Relaxed structures from a DFT study of an O vacancy holding one H in amorphous In-Ga oxide (In:Ga = 1:5)

They can include metastable forms and reference structures, such as a clean host or a free molecule. Learned potentials proposed many of the starting structures, and made any amorphous part.

A periodic cell (Ga60HIn12O107, charge +1), relaxed in r2SCAN:
180
Lattice="12.9408 0 0 0 12.9408 0 0 0 12.9408" pbc="T T T"
In 12.198 8.072 0.117
O 9.571 12.235 0.062
Ga 6.075 5.435 0.179
Ga 10.055 1.024 0.315
O 3.009 2.179 0.312
O 6.021 8.601 0.252
O 5.926 1.963 0.408
O 8.691 2.214 0.444
Ga 7.84 8.301 0.42
Ga 5.071 10.367 0.395
O 8.666 9.903 0.589
O 7.406 4.333 0.817
In 2.898 0.21 0.933
O 0.351 3.174 0.985
O 0 6.105 1.044
O 1.071 8.495 0.972
O 6.606 11.444 0.955
Ga 5.815 0.157 1.125
Ga 9.241 3.98 1.066
O 11.765 11.102 1.385
O 10.693 8.196 1.535
O 11.352 1.053 1.562
Ga 2.095 3.203 1.577
Ga 1.933 6.829 1.557
O 1.363 12.026 1.611
O 2.714 4.966 1.747
O 8.111 7.071 1.761
In 2.152 10.063 1.801
Ga 6.904 2.679 1.868
O 10.892 4.318 1.874
O 5.513 6.076 1.861
In 10.009 10.176 2.146
O 4.342 10.5 2.178
O 7.17 0.842 2.34
Ga 12.586 12.617 2.325
O 4.441 0.245 2.396
Ga 12.119 2.63 2.392
Ga 4.34 4.899 2.677
Ga 12.207 5.665 2.712
O 3.077 8.055 2.677
Ga 9.633 7.376 2.911
O 0.436 1.302 2.955
O 8.362 3.273 2.958
O 5.424 3.357 2.952
Ga 6.758 6.877 3.099
O 2.75 2.534 3.219
O 1.123 6.604 3.411
Ga 4.438 9.073 3.431
O 9.647 11.84 3.387
O 0.151 4.211 3.535
Ga 7.986 12.676 3.533
O 6.17 8.526 3.648
O 9.219 8.998 3.736
O 1.244 9.778 3.717
O 11.235 6.852 3.822
Ga 4.889 11.96 3.76
O 11.144 2.515 4.041
O 6.709 11.45 3.984
O 8.481 6.291 4.128
O 12.331 11.863 4.056
Ga 4.423 2.226 4.308
Ga 9.383 2.398 4.319
Ga 1.622 5.016 4.331
O 3.464 5.044 4.317
Ga 1.51 1.63 4.415
Ga 1.778 8.124 4.352
In 7.151 4.216 4.519
O 5.957 5.867 4.521
O 4.141 10.495 4.642
O 8.519 0.887 4.931
In 7.508 9.69 4.869
Ga 0.944 11.221 4.855
O 4.668 0.456 4.965
Ga 10.718 11.45 4.953
O 1.874 12.831 5.051
Ga 11.674 8.029 5.254
O 3.423 8.152 5.29
Ga 11.983 3.504 5.399
O 5.9 2.842 5.451
O 8.879 3.695 5.51
O 3.062 2.212 5.706
H 11.838 5.044 5.685
In 4.319 6.338 5.694
O 11.52 9.85 5.664
O 0.608 2.59 5.753
O 0.448 7.594 5.797
Ga 8.794 6.727 5.886
O 8.979 10.866 5.918
O 1.646 5.053 6.225
Ga 3.234 0.333 6.283
O 7.524 7.988 6.284
O 1.721 10.404 6.293
Ga 3.721 9.948 6.365
O 10.673 12.739 6.362
Ga 8.711 12.646 6.498
O 10.335 7.638 6.55
Ga 6.579 1.767 6.737
O 6.855 12.872 6.651
O 11.035 2.862 6.905
O 5.829 9.94 6.895
Ga 1.994 3.211 6.991
Ga 0.613 6.285 7.148
O 3.934 11.768 7.148
O 9.03 5.551 7.31
Ga 9.387 3.659 7.35
In 10.361 9.636 7.515
Ga 5.703 11.727 7.537
O 4.442 6.471 7.692
O 7.939 2.6 7.786
Ga 6.959 8.801 7.84
O 3.607 3.577 7.949
O 2.558 1.061 7.988
O 3.171 9.079 7.955
Ga 1.511 9.902 8.014
Ga 10.863 12.769 8.208
O 5.643 1.789 8.323
O 12.019 6.081 8.275
Ga 10.209 6.507 8.395
O 8.4 9.821 8.399
O 8.987 12.773 8.417
Ga 11.978 2.918 8.516
O 0.832 3.382 8.536
O 12.907 9.108 8.574
Ga 4.493 4.916 8.741
O 1.592 6.77 8.652
Ga 3.303 7.466 8.935
O 11.094 11.078 8.866
O 11.854 1.093 9.028
Ga 3.969 1.912 9.021
O 6.312 4.657 9.131
O 10.407 3.729 9.153
O 6.316 11.742 9.249
O 6.547 7.784 9.332
O 10.444 8.195 9.339
O 1.412 11.3 9.277
Ga 8.119 11.431 9.348
Ga 6.871 2.846 9.352
Ga 2.192 12.913 9.513
In 12.842 7.353 9.789
O 9.006 5.937 9.875
Ga 7.155 6.098 9.927
O 3.969 0.156 9.999
O 3.864 5.937 10.111
In 12.644 10.496 10.216
Ga 1.419 3.105 10.371
O 3.302 2.909 10.478
O 3.559 8.465 10.519
O 1.238 1.141 10.615
O 8.207 2.786 10.679
Ga 10.005 3.114 10.826
Ga 9.648 9.095 10.793
Ga 12.326 1.073 10.877
O 5.778 2.293 10.866
O 12.466 3.099 10.903
O 8.621 10.62 10.923
Ga 5.359 12.252 10.913
In 5.534 8.428 11.128
O 0.673 8.692 11.257
O 1.522 4.668 11.479
Ga 9.879 6.175 11.472
O 11.723 6.528 11.492
O 5.669 10.495 11.492
O 12.292 12.202 11.465
O 10.611 1.51 11.56
O 7.138 12.9 11.601
Ga 3.159 5.453 11.734
O 6.536 6.435 11.65
O 11.186 9.693 11.745
Ga 7.266 1.793 11.949
O 8.998 7.742 11.925
Ga 2.398 8.596 12.002
Ga 4.395 2.676 12.057
O 10.07 4.477 12.229
In 12.591 4.573 12.502
O 4.559 4.492 12.556
Ga 7.914 11.386 12.559
Ga 11.159 11.366 12.621
O 4.512 12.571 12.695
O 2.798 6.923 12.774
O 3.189 9.991 12.872

A periodic cell (Ga60HIn12O107, charge +1), relaxed in HSE06:
180
Lattice="12.9408 0 0 0 12.9408 0 0 0 12.9408" pbc="T T T"
O 9.586 12.241 0.035
In 12.21 8.061 0.115
Ga 6.079 5.429 0.182
O 6.039 8.614 0.22
Ga 10.067 1.025 0.309
O 3.019 2.167 0.341
O 5.928 1.947 0.425
O 8.703 2.212 0.446
Ga 7.85 8.312 0.412
Ga 5.06 10.379 0.369
O 8.686 9.909 0.578
O 7.406 4.32 0.818
O 6.615 11.428 0.931
In 2.926 0.205 0.962
O 0.358 3.185 1.009
Ga 9.24 3.978 1.038
O 12.93 6.094 1.042
O 1.06 8.486 1.001
Ga 5.832 0.138 1.129
O 11.765 11.117 1.372
O 10.704 8.204 1.52
O 11.361 1.051 1.555
Ga 2.099 3.198 1.597
Ga 1.935 6.833 1.565
O 1.382 12.031 1.615
O 2.72 4.959 1.765
O 8.116 7.086 1.754
In 2.154 10.06 1.787
Ga 6.9 2.668 1.88
O 10.878 4.308 1.868
O 5.533 6.055 1.878
In 10.026 10.177 2.127
O 4.336 10.489 2.153
O 7.194 0.826 2.328
Ga 12.598 12.615 2.325
O 4.467 0.223 2.405
Ga 12.11 2.624 2.394
Ga 4.341 4.897 2.69
Ga 12.196 5.652 2.704
O 3.092 8.051 2.683
Ga 9.638 7.389 2.899
O 0.42 1.301 2.975
O 8.33 3.268 2.981
O 5.418 3.35 2.977
Ga 6.779 6.869 3.106
O 2.745 2.52 3.237
O 1.134 6.613 3.408
Ga 4.454 9.083 3.402
O 9.653 11.823 3.381
O 0.151 4.225 3.547
Ga 8.001 12.671 3.531
O 6.174 8.515 3.65
O 9.224 9.014 3.707
O 1.283 9.79 3.714
O 11.239 6.861 3.802
Ga 4.9 11.966 3.787
O 11.125 2.541 4.037
O 6.719 11.451 3.989
O 12.343 11.842 4.049
O 8.488 6.319 4.12
Ga 4.404 2.227 4.338
Ga 9.37 2.41 4.329
Ga 1.619 5.038 4.337
O 3.465 5.062 4.329
Ga 1.794 8.132 4.341
Ga 1.494 1.632 4.431
In 7.115 4.184 4.528
O 5.98 5.864 4.542
O 4.159 10.484 4.633
In 7.529 9.684 4.837
O 8.534 0.877 4.923
Ga 0.958 11.219 4.854
Ga 10.725 11.447 4.943
O 4.64 0.457 4.974
O 1.855 12.839 5.073
Ga 11.67 8.024 5.25
O 3.418 8.15 5.301
Ga 11.979 3.514 5.393
O 5.883 2.826 5.477
O 8.841 3.693 5.521
O 3.043 2.213 5.726
H 11.821 5.058 5.678
In 4.34 6.361 5.682
O 11.492 9.84 5.658
O 0.596 2.6 5.758
O 0.442 7.596 5.784
Ga 8.786 6.73 5.88
O 8.966 10.866 5.904
O 1.622 5.055 6.227
Ga 3.216 0.331 6.298
O 7.532 8.009 6.276
O 1.724 10.403 6.297
O 10.669 12.727 6.35
Ga 3.727 9.941 6.361
O 10.326 7.643 6.541
Ga 8.706 12.642 6.488
O 6.852 12.887 6.666
Ga 6.573 1.777 6.776
O 11.019 2.878 6.896
O 5.806 9.937 6.917
Ga 1.982 3.233 6.993
Ga 0.609 6.305 7.144
O 3.938 11.765 7.135
O 9.04 5.563 7.304
Ga 9.377 3.672 7.354
In 10.321 9.646 7.491
Ga 5.702 11.724 7.537
O 4.434 6.457 7.678
O 7.931 2.619 7.806
Ga 6.951 8.805 7.833
O 2.57 1.04 8.008
O 3.586 3.575 7.972
O 3.176 9.075 7.955
Ga 1.528 9.909 8.022
Ga 10.867 12.755 8.191
O 12.019 6.116 8.275
O 5.638 1.817 8.356
Ga 10.211 6.534 8.383
O 8.38 9.839 8.378
O 8.995 12.755 8.401
Ga 11.966 2.903 8.496
O 0.817 3.364 8.538
O 1.592 6.769 8.648
O 0.002 9.102 8.602
Ga 4.495 4.913 8.734
O 11.112 11.063 8.824
Ga 3.303 7.456 8.925
O 11.838 1.088 9.02
Ga 3.958 1.913 9.034
O 6.312 4.67 9.139
O 10.412 3.716 9.156
O 6.316 11.765 9.246
O 6.553 7.788 9.33
O 10.417 8.219 9.317
O 1.42 11.296 9.289
Ga 8.111 11.434 9.34
Ga 6.869 2.865 9.377
Ga 2.197 12.906 9.532
In 12.861 7.351 9.795
O 9.011 5.95 9.867
Ga 7.16 6.107 9.932
O 3.968 0.161 10.026
O 3.85 5.922 10.099
In 12.64 10.493 10.198
Ga 1.411 3.099 10.369
O 3.291 2.893 10.496
O 3.57 8.435 10.518
O 1.227 1.139 10.605
O 8.211 2.768 10.687
Ga 10.005 3.114 10.827
Ga 9.655 9.1 10.794
Ga 12.322 1.071 10.864
O 5.782 2.326 10.898
O 12.475 3.098 10.927
O 8.615 10.619 10.91
Ga 5.359 12.248 10.917
In 5.539 8.429 11.118
O 0.673 8.676 11.273
O 12.286 12.196 11.436
O 1.529 4.662 11.476
Ga 9.89 6.181 11.459
O 11.728 6.535 11.486
O 5.635 10.489 11.466
O 10.623 1.52 11.563
O 6.53 6.427 11.649
O 7.126 12.903 11.611
Ga 3.159 5.455 11.728
O 11.196 9.697 11.73
O 9.002 7.744 11.914
Ga 7.26 1.794 11.962
Ga 2.404 8.583 11.988
Ga 4.384 2.686 12.069
O 10.056 4.487 12.217
In 12.622 4.566 12.505
O 4.553 4.5 12.563
Ga 7.932 11.392 12.552
Ga 11.17 11.366 12.605
O 4.512 12.537 12.718
O 2.777 6.914 12.774
O 3.177 9.971 12.866
